Relaxed structures from a DFT study of the aqueous cleavage of the B-O bond of B(OH)2-OH by H2O2 (keeping its O-O bond); 3 further explicit waters

They can include metastable forms and fragments. Learned potentials proposed many of the starting structures.

The reactants' complex (1 B, 11 H and 8 O atoms, singlet), relaxed in B3LYP-D4 in a continuum of water:
20
pbc="F F F"
O 1.372 -0.769 -0.644
B 0.335 -1.162 -1.439
O -0.457 -0.216 -2.06
O 0.053 -2.49 -1.631
O -0.938 2.204 0.431
O -1.799 1.772 -0.64
O 1.661 1.859 -0.373
O -1.329 0.362 2.295
O 0.845 -1.276 2.072
H 1.502 0.221 -0.595
H -1.145 -0.604 -2.622
H 0.671 -3.081 -1.173
H -1.101 1.515 1.147
H -1.252 1.104 -1.122
H 1.794 2.327 -1.212
H 0.738 2.08 -0.096
H -0.578 -0.283 2.233
H -2.126 -0.155 2.103
H 0.662 -2.219 2.201
H 1.091 -1.191 1.124

The products' complex (1 B, 11 H and 8 O atoms, singlet), relaxed in B3LYP-D4 in a continuum of water:
20
pbc="F F F"
O 0.201 -2.536 -0.989
B -0.548 -2.12 0.056
O -1.653 -2.821 0.433
O -2.285 1.408 0.704
O -1.034 -0.62 1.824
O -0.152 -0.956 0.734
O -0.304 2.878 -0.456
O 2.294 -1.05 -1.79
O 1.665 0.987 -0.026
H 0.984 -1.973 -1.239
H -2.086 -2.408 1.199
H -2.748 1.98 1.336
H -1.533 0.169 1.438
H 1.071 0.324 0.392
H -1.603 1.988 0.273
H -0.421 2.986 -1.412
H 3.14 -1.467 -1.565
H 2.235 -0.256 -1.209
H 0.463 2.265 -0.357
H 2.314 1.224 0.655

An intermediate (1 B, 11 H and 8 O atoms, singlet), relaxed in B3LYP-D4 in a continuum of water:
20
pbc="F F F"
O -0.298 2.736 -0.264
B -0.104 1.311 -0.126
O 0.67 1.007 1.071
O -1.393 0.566 -0.096
O 0.077 1.036 -2.533
O 0.703 0.719 -1.263
O 0.769 -1.985 -1.401
O 0.442 -1.284 2.45
O -1.052 -1.851 0.423
H -0.775 2.949 -1.078
H 1.455 1.567 1.148
H -1.286 -0.836 0.209
H 0.66 1.734 -2.88
H -2.046 1.008 0.465
H -0.348 -2.066 -0.285
H 0.857 -0.995 -1.376
H -0.015 -1.124 3.29
H 0.586 -0.386 2.044
H -0.525 -1.774 1.294
H 1.621 -2.331 -1.09

An intermediate (1 B, 11 H and 8 O atoms, singlet), relaxed in B3LYP-D4 in a continuum of water:
20
pbc="F F F"
O -2.934 0.216 -0.453
B -1.75 -0.57 -0.33
O -2.045 -1.919 0.022
O -0.894 0.046 0.886
O -0.942 -0.394 -1.552
O 0.189 -1.303 -1.544
O 1.249 -1.256 1.68
O 2.157 0.261 -0.443
O 0.397 2.304 0.214
H -2.744 1.143 -0.653
H -1.299 -2.497 -0.193
H -0.134 -0.534 1.21
H 1.242 -2.205 1.48
H 0.927 -0.734 -1.204
H 1.806 -0.848 0.98
H 0.012 2.819 -0.513
H 1.693 1.109 -0.258
H 2.977 0.489 -0.908
H -0.484 0.926 0.66
H 0.578 2.946 0.919
